Relaxed structures: Ia-3 Tm2O3(110) on F-43m ZnS(110)

1 cell of Tm2O3(110) on 4 of ZnS(110), with [1-1-1] along [1-1-1]; the film is strained by +3.6% and +3.6% in the plane and −3.2% along its normal. The learned potential PET-MAD placed the film on the substrate, for up to three pairs of terminations. DFT then relaxed up to 6 Å on each side of the interface, with the rest of the substrate held and the rest of the film rigid, and the same atoms of each slab alone.

The interface (60 O, 40 S, 40 Tm and 40 Zn atoms), relaxed in r2SCAN+rVV10:
180
Lattice="7.595 5.3705 0 -7.595 5.3705 0 0 0 50.4" pbc="T T F"
S -3.799 4.121 7.308
S -0.002 4.121 7.308
S 3.796 4.121 7.308
S -0.002 9.491 7.308
Zn -1.902 3.067 7.874
Zn 1.896 3.067 7.874
Zn -1.902 8.438 7.874
Zn 1.896 8.438 7.874
Zn -3.796 5.366 9.249
Zn 0.002 5.366 9.249
Zn 3.799 5.366 9.249
Zn 0.002 10.737 9.249
S -1.898 1.343 9.35
S 1.9 1.343 9.35
S -1.898 6.714 9.35
S 1.9 6.714 9.35
S -3.796 4.047 11.207
S 0.001 4.047 11.207
S 3.799 4.047 11.207
S 0.001 9.418 11.207
Zn -1.898 2.696 11.256
Zn 1.9 2.696 11.256
Zn -1.898 8.066 11.256
Zn 1.9 8.066 11.256
Zn 0 0 13.127
S -1.899 1.343 13.127
S 1.899 1.343 13.127
Zn -3.798 5.37 13.127
Zn 0 5.37 13.127
Zn 3.798 5.371 13.127
S -1.899 6.713 13.127
S 1.899 6.713 13.127
Zn -1.899 2.685 15.026
Zn 1.899 2.685 15.026
S -3.798 4.028 15.026
S 0 4.028 15.026
S 3.798 4.028 15.026
Zn -1.899 8.056 15.026
Zn 1.899 8.056 15.026
S 0 9.398 15.026
Zn 0 0 16.925
S -1.899 1.343 16.925
S 1.899 1.343 16.925
Zn -3.798 5.37 16.925
Zn 0 5.37 16.925
Zn 3.798 5.371 16.925
S -1.899 6.713 16.925
S 1.899 6.713 16.925
Zn -1.899 2.685 18.823
Zn 1.899 2.685 18.823
S -3.798 4.028 18.823
S 0 4.028 18.823
S 3.798 4.028 18.823
Zn -1.899 8.056 18.823
Zn 1.899 8.056 18.823
S 0 9.398 18.823
S -1.898 1.342 20.712
Zn 3.794 5.356 20.742
S -5.698 6.7 20.697
S -1.898 6.688 20.706
S 1.902 6.705 20.711
Zn -0.003 10.735 20.73
Zn 0.01 5.344 20.771
Zn -3.8 5.35 20.755
Zn 1.888 2.602 22.623
Zn -1.871 2.726 22.563
Zn -1.925 8.048 22.576
Zn 1.911 8.082 22.568
S -0.023 9.375 22.607
S -3.773 4.044 22.686
S 3.763 4.023 22.657
S 0.038 4.06 22.747
S -1.882 1.359 24.445
Zn 3.78 5.472 24.495
S -5.715 6.59 24.47
S -1.902 6.786 24.509
S 1.917 6.849 24.524
Zn 0.014 5.551 24.631
Zn -0.056 10.665 24.558
Zn -3.734 5.402 24.669
O 3.793 4.582 26.214
O -0.167 9.536 26.211
Tm -1.565 3.078 26.422
O -3.621 4.25 26.359
O -0.031 4.656 26.392
Tm 1.902 3.267 26.506
Tm 1.889 8.782 26.493
Tm -2.255 8.406 26.688
O 0.235 2.025 26.96
O -4.111 7.367 26.976
O 1.966 7.147 27.847
Tm -0.273 0.294 28
O -2.23 1.831 27.995
O -1.724 6.708 28.124
Tm -3.779 5.718 28.185
Tm 3.741 5.694 28.171
O -5.85 4.626 28.29
Tm 0.253 5.731 28.387
O 2.024 4.298 28.465
O 5.528 4.287 28.487
Tm 2.145 8.353 29.8
O -0.01 1.369 29.864
O -4.072 7.19 29.874
Tm -1.953 2.644 30.03
O -3.515 4.252 29.955
O -0.385 4.263 29.992
Tm -1.948 7.961 29.999
O 0.226 7.18 30.146
Tm 1.572 2.96 30.177
O 3.656 6.757 30.156
O -5.943 4.202 31.535
O 5.746 4.25 31.46
Tm -4.119 5.686 31.553
O 1.999 4.613 31.672
Tm -0.058 0.273 31.769
Tm -0.056 5.646 31.77
O -2.116 6.676 31.869
O -1.768 1.715 32.003
Tm 4.005 5.603 31.987
O 1.729 1.668 32.079
Tm -1.704 8.327 33.332
O -0.308 4.099 33.373
O -3.77 4.529 33.372
Tm 1.828 3.33 33.545
O 0.274 7.049 33.492
Tm 1.834 8.653 33.539
O 3.394 7.041 33.59
O 3.977 4.086 33.712
O -0.146 9.887 33.711
Tm -2.219 2.968 33.751
O 1.942 1.664 35.003
Tm -0.316 5.617 35.101
O -2.137 7.079 35.087
O -1.799 1.305 35.209
Tm -3.853 5.644 35.314
Tm 3.74 5.642 35.315
O 1.682 4.611 35.421
Tm 0.205 0.301 35.527
O -5.569 4.21 35.543
O -2.054 4.254 35.624
Tm 2.105 2.948 36.878
O 0.031 6.774 36.918
O 3.503 7.201 36.917
O 4.085 4.248 37.041
Tm -1.942 2.587 37.083
Tm -1.949 8.007 37.09
O -0.388 9.613 37.137
O 0.194 1.82 37.255
O -3.94 6.759 37.258
Tm 1.588 8.333 37.297
O -1.871 4.255 38.62
O 1.679 4.17 38.715
Tm 3.478 5.661 38.726
Tm -0.053 0.264 38.934
O -5.596 4.604 38.862
Tm -0.047 5.656 38.923
O 5.482 6.678 39.011
Tm -3.575 5.626 39.136
O -1.777 7.124 39.195
O 1.746 7.063 39.264
Tm -1.702 2.912 40.57
O 3.825 4.513 40.615
O 0.249 1.67 40.671
O -0.306 9.496 40.656
Tm 1.839 3.264 40.812
O -0.118 4.562 40.906
O -4.137 7.013 40.908
Tm 1.83 8.708 40.887
O -3.609 4.134 40.969
Tm -2.157 8.261 41.185
O -2.154 1.68 42.304
Tm 7.2 5.587 42.341
O 1.895 6.995 42.273
Tm -3.844 5.607 42.484
Tm 3.776 5.576 42.512
O -5.889 4.936 42.641
O -1.783 6.479 42.595
Tm 0.315 5.66 42.681
O 1.939 4.205 42.818
O 5.52 4.306 42.879

The strained slab of Ia-3 Tm2O3(110) alone (60 O and 40 Tm atoms), relaxed in r2SCAN+rVV10:
100
Lattice="7.595 5.3705 0 -7.595 5.3705 0 0 0 30.24" pbc="T T F"
O 3.712 4.577 6.924
O -0.251 9.242 7.025
O 0.207 1.817 7.096
Tm -1.568 3.084 7.064
Tm 1.887 3.339 7.23
O -3.605 3.994 7.203
Tm 1.847 8.796 7.23
O -0.121 4.534 7.289
O -4.182 7.247 7.367
Tm -2.311 8.481 7.375
Tm -0.299 0.28 8.504
O 1.942 7.109 8.456
O -2.11 1.763 8.619
Tm -3.765 5.685 8.73
Tm 3.728 5.7 8.781
O -1.774 6.736 8.752
O -5.864 4.635 8.914
Tm 0.202 5.731 9.05
O 2.024 4.272 9.146
O 5.464 4.289 9.139
O 0.027 1.365 10.427
Tm 2.154 8.36 10.445
O -4.083 7.187 10.47
Tm -1.94 2.639 10.647
O -3.515 4.253 10.581
Tm -1.96 7.962 10.632
O -0.39 4.262 10.664
Tm 1.582 2.949 10.84
O 3.664 6.781 10.785
O 0.22 7.205 10.796
O 5.758 4.258 12.088
O -5.931 4.211 12.164
Tm -4.107 5.694 12.182
O 2.011 4.621 12.301
Tm -0.046 0.281 12.398
Tm -0.044 5.654 12.399
O -2.104 6.684 12.498
O -1.755 1.724 12.632
Tm 4.017 5.611 12.616
O 1.742 1.676 12.708
O -0.295 4.107 14.002
O -3.758 4.538 14.001
Tm -1.691 8.336 13.961
O 0.286 7.057 14.121
Tm 1.84 3.338 14.174
O 3.407 7.049 14.218
Tm 1.846 8.661 14.168
O 3.989 4.094 14.341
O -0.134 9.895 14.34
Tm -2.207 2.977 14.38
O 1.954 1.672 15.632
Tm -0.304 5.626 15.73
O -2.125 7.087 15.716
O -1.787 1.313 15.837
Tm -3.841 5.653 15.943
Tm 3.752 5.651 15.944
O 1.694 4.619 16.05
Tm 0.218 0.31 16.156
O -5.557 4.218 16.172
O -2.042 4.262 16.253
Tm 2.118 2.956 17.506
O 0.044 6.783 17.547
O 3.515 7.209 17.546
Tm -1.93 2.595 17.712
O 4.098 4.256 17.67
Tm -1.937 8.015 17.719
O -0.375 9.622 17.766
O 0.206 1.828 17.883
O -3.928 6.767 17.887
Tm 1.6 8.341 17.926
O -1.859 4.263 19.249
O 1.691 4.178 19.344
Tm 3.49 5.669 19.355
O -5.584 4.613 19.491
Tm -0.041 0.272 19.563
Tm -0.035 5.664 19.552
O 5.494 6.687 19.64
Tm -3.563 5.635 19.765
O -1.765 7.133 19.824
O 1.758 7.071 19.893
Tm -1.689 2.921 21.199
O 3.837 4.521 21.244
O 0.262 1.678 21.3
O -0.294 9.504 21.285
Tm 1.851 3.273 21.441
O -0.106 4.571 21.534
O -4.125 7.021 21.537
Tm 1.842 8.716 21.516
O -3.597 4.143 21.598
Tm -2.145 8.269 21.814
O -2.142 1.688 22.933
O 1.907 7.004 22.902
Tm 7.212 5.595 22.97
Tm -3.832 5.615 23.113
Tm 3.788 5.585 23.141
O -1.771 6.487 23.224
O -5.877 4.944 23.27
Tm 0.327 5.668 23.31
O 1.951 4.214 23.447
O 5.532 4.314 23.508

The interface (60 O, 40 S, 40 Tm and 40 Zn atoms), relaxed in r2SCAN+rVV10:
180
Lattice="7.595 5.3705 0 -7.595 5.3705 0 0 0 50.4" pbc="T T F"
S -3.799 4.121 7.284
S -0.002 4.121 7.284
S 3.796 4.121 7.284
S -0.002 9.491 7.284
Zn -1.902 3.067 7.849
Zn 1.896 3.067 7.849
Zn -1.902 8.438 7.849
Zn 1.896 8.438 7.849
Zn -3.796 5.366 9.225
Zn 0.002 5.366 9.225
Zn 3.799 5.366 9.225
Zn 0.002 10.737 9.225
S -1.898 1.343 9.326
S 1.9 1.343 9.326
S -1.898 6.714 9.326
S 1.9 6.714 9.326
Zn -1.898 2.696 11.232
Zn 1.9 2.696 11.232
S -3.796 4.047 11.183
S 0.001 4.047 11.183
S 3.799 4.047 11.183
Zn -1.898 8.066 11.232
Zn 1.9 8.066 11.232
S 0.001 9.418 11.183
Zn 0 0 13.103
S -1.899 1.343 13.103
S 1.899 1.343 13.103
Zn -3.798 5.37 13.103
Zn 0 5.37 13.103
Zn 3.798 5.371 13.103
S -1.899 6.713 13.103
S 1.899 6.713 13.103
Zn -1.899 2.685 15.002
Zn 1.899 2.685 15.002
S -3.798 4.028 15.002
S 0 4.028 15.002
S 3.798 4.028 15.002
Zn -1.899 8.056 15.002
Zn 1.899 8.056 15.002
S 0 9.398 15.002
Zn 0 0 16.9
S -1.899 1.343 16.9
S 1.899 1.343 16.9
Zn -3.798 5.37 16.9
Zn 0 5.37 16.9
Zn 3.798 5.371 16.9
S -1.899 6.713 16.9
S 1.899 6.713 16.9
Zn -1.899 2.685 18.799
Zn 1.899 2.685 18.799
S -3.798 4.028 18.799
S 0 4.028 18.799
S 3.798 4.028 18.799
Zn -1.899 8.056 18.799
Zn 1.899 8.056 18.799
S 0 9.398 18.799
Zn -3.796 5.337 20.737
Zn -0.004 5.374 20.714
Zn 3.787 5.374 20.68
S -5.693 6.699 20.672
S -1.911 6.71 20.688
S 1.896 6.726 20.715
S 5.697 6.708 20.69
Zn 0.002 10.73 20.724
Zn 1.824 2.643 22.567
Zn -1.86 2.678 22.589
S 3.755 4.009 22.602
Zn -1.872 8.077 22.553
Zn 1.88 8.1 22.604
S -0.005 9.422 22.644
S -3.771 4.028 22.659
S -0.006 4.074 22.654
Zn 3.774 5.79 24.018
S -5.758 6.66 24.414
S -1.834 1.305 24.48
Zn -3.776 5.491 24.549
S -1.896 6.846 24.484
Zn -0.06 5.475 24.556
S 1.863 6.81 24.576
Zn 0.035 10.596 24.732
O -3.687 4.514 26.215
O -0.114 4.537 26.251
O 0.076 9.48 26.359
Tm 1.528 3.036 26.514
Tm -1.94 3.12 26.662
Tm -1.984 8.502 26.694
Tm 2.215 8.546 26.813
O -4.001 7.708 26.92
O -0.093 1.899 27.125
O 3.971 7.299 27.114
Tm -3.591 5.889 28.059
O 1.89 4.305 28.214
O 5.415 4.693 28.166
O -1.586 7.154 28.248
Tm -0.045 0.096 28.299
Tm -0.008 5.508 28.321
O -5.485 4.675 28.444
O 1.508 7.145 28.424
O -1.977 4.319 28.495
Tm 3.48 5.874 28.586
O 0.075 1.733 29.861
O -3.997 7.053 29.908
Tm -2.221 8.558 29.94
Tm 1.855 3.139 30.142
O 3.913 7.5 30.088
Tm 1.861 8.533 30.142
O -0.196 9.574 30.211
Tm -1.661 3.132 30.346
O 3.669 4.538 30.449
O 0.137 4.603 30.353
Tm 0.225 0.483 31.706
O 1.622 6.972 31.746
O -1.849 7.398 31.747
O -5.39 4.554 31.87
Tm -3.829 6.165 31.919
Tm 3.773 6.215 31.912
O -2.268 4.559 31.966
O -1.687 1.612 32.083
O 1.775 2.043 32.086
Tm -0.293 5.84 32.125
O 3.866 4.552 33.378
Tm 1.595 8.486 33.472
O -0.228 9.97 33.454
O 0.119 4.189 33.591
Tm -1.936 3.156 33.688
Tm -1.938 8.529 33.688
O 3.599 7.496 33.787
Tm 2.124 3.199 33.905
O -3.648 7.087 33.922
O -0.151 7.134 33.997
O -5.65 4.272 35.29
O -2.188 4.703 35.292
Tm 4.011 5.845 35.25
O -1.606 1.753 35.41
Tm -0.046 0.149 35.458
O 1.514 1.761 35.508
Tm -0.052 5.472 35.463
O 5.568 4.286 35.63
O 2.096 4.716 35.63
Tm -4.099 5.834 35.67
O 0.062 7.138 36.922
Tm -2.197 3.184 37.019
O 3.578 7.094 37.005
O -3.679 7.497 37.127
Tm 1.859 3.16 37.233
Tm 1.862 8.528 37.233
O -0.199 4.191 37.34
Tm -1.675 8.501 37.445
O -3.934 4.548 37.543
O 0.145 9.962 37.461
O 1.612 1.599 38.902
O -1.841 2.041 38.927
Tm 0.221 5.862 38.87
O 2.198 4.548 39.025
O 5.338 4.548 39.139
Tm -3.815 6.192 39.079
Tm 3.757 6.176 39.067
O -1.702 6.999 39.237
Tm -0.309 0.439 39.273
O 1.784 7.465 39.283
O -3.685 4.523 40.63
O -0.199 4.58 40.639
Tm 1.632 3.097 40.7
O 0.091 9.558 40.869
Tm -1.92 3.111 40.984
O -3.999 7.433 41.008
Tm -1.991 8.498 41.029
O 3.927 6.998 41.161
O -0.111 1.711 41.296
Tm 2.1 8.519 41.284
Tm -3.488 5.715 42.473
O -1.601 6.96 42.483
Tm -0.03 0.051 42.622
O 1.95 4.229 42.555
Tm -0.06 5.465 42.635
O 5.44 4.796 42.657
Tm 3.408 5.713 42.817
O 1.622 7.001 42.779
O -1.916 4.197 42.902
O -5.535 4.918 42.85

The strained slab of Ia-3 Tm2O3(110) alone (60 O and 40 Tm atoms), relaxed in r2SCAN+rVV10:
100
Lattice="7.595 5.3705 0 -7.595 5.3705 0 0 0 30.24" pbc="T T F"
O -3.687 4.509 6.931
O -0.138 4.559 6.999
Tm 1.468 3.135 7.165
O 0.112 9.206 7.206
Tm -1.973 3.261 7.322
O -4.008 7.718 7.258
Tm -1.929 8.555 7.342
O -0.091 1.821 7.545
O 3.974 7.197 7.526
Tm 2.229 8.627 7.484
Tm -3.616 5.93 8.575
Tm -0.029 0.078 8.849
O 1.906 4.283 8.844
O 5.408 4.678 8.758
Tm -0.019 5.546 8.936
O -1.646 7.159 8.858
O -2.005 4.339 9.147
O -5.472 4.703 9.091
O 1.565 7.132 9.059
Tm 3.488 5.91 9.158
O 0.076 1.754 10.427
O -4.014 7.094 10.498
Tm -2.234 8.57 10.56
O 3.928 7.51 10.666
Tm 1.857 3.159 10.77
Tm 1.854 8.547 10.758
O -0.199 9.587 10.815
Tm -1.654 3.148 10.963
O 0.135 4.616 10.973
O 3.677 4.568 11.048
Tm 0.221 0.497 12.314
O 1.618 6.985 12.353
O -1.853 7.412 12.354
O -5.394 4.568 12.477
Tm -3.833 6.179 12.526
Tm 3.769 6.229 12.519
O -2.272 4.572 12.573
O -1.69 1.625 12.691
O 1.771 2.057 12.694
Tm -0.297 5.853 12.733
O 3.862 4.566 13.985
Tm 1.592 8.5 14.079
O -0.232 9.983 14.061
O 0.115 4.203 14.198
Tm -1.94 3.17 14.295
Tm -1.942 8.542 14.295
O 3.595 7.51 14.395
Tm 2.121 3.212 14.512
O -3.652 7.1 14.529
O -0.155 7.147 14.604
O -5.654 4.286 15.898
O -2.192 4.717 15.899
Tm 4.007 5.859 15.857
O -1.61 1.766 16.018
Tm -0.05 0.163 16.065
O 1.51 1.775 16.115
Tm -0.056 5.485 16.071
O 5.565 4.299 16.237
O 2.093 4.73 16.237
Tm -4.103 5.847 16.277
O 0.058 7.152 17.529
Tm -2.2 3.198 17.627
O 3.574 7.107 17.613
O -3.683 7.511 17.734
Tm 1.856 3.173 17.84
Tm 1.858 8.541 17.84
O -0.203 4.204 17.947
O -3.938 4.562 18.15
Tm -1.679 8.514 18.053
O 0.141 9.976 18.068
O 1.608 1.613 19.509
O -1.845 2.054 19.534
Tm 0.217 5.876 19.477
O 2.195 4.561 19.632
O 5.334 4.562 19.746
Tm -3.818 6.206 19.686
Tm 3.753 6.19 19.674
O -1.706 7.013 19.845
Tm -0.312 0.453 19.88
O 1.78 7.478 19.89
O -3.688 4.537 21.238
O -0.203 4.593 21.246
Tm 1.628 3.11 21.308
O 0.087 9.571 21.476
Tm -1.923 3.125 21.592
O -4.003 7.446 21.615
Tm -1.995 8.511 21.636
O 3.923 7.011 21.769
O -0.115 1.725 21.904
Tm 2.096 8.532 21.892
Tm -3.492 5.728 23.08
O -1.604 6.973 23.09
Tm -0.034 0.064 23.23
O 1.947 4.242 23.163
Tm -0.064 5.479 23.242
O 5.436 4.809 23.265
Tm 3.404 5.726 23.425
O 1.618 7.015 23.387
O -1.92 4.211 23.509
O -5.539 4.931 23.458
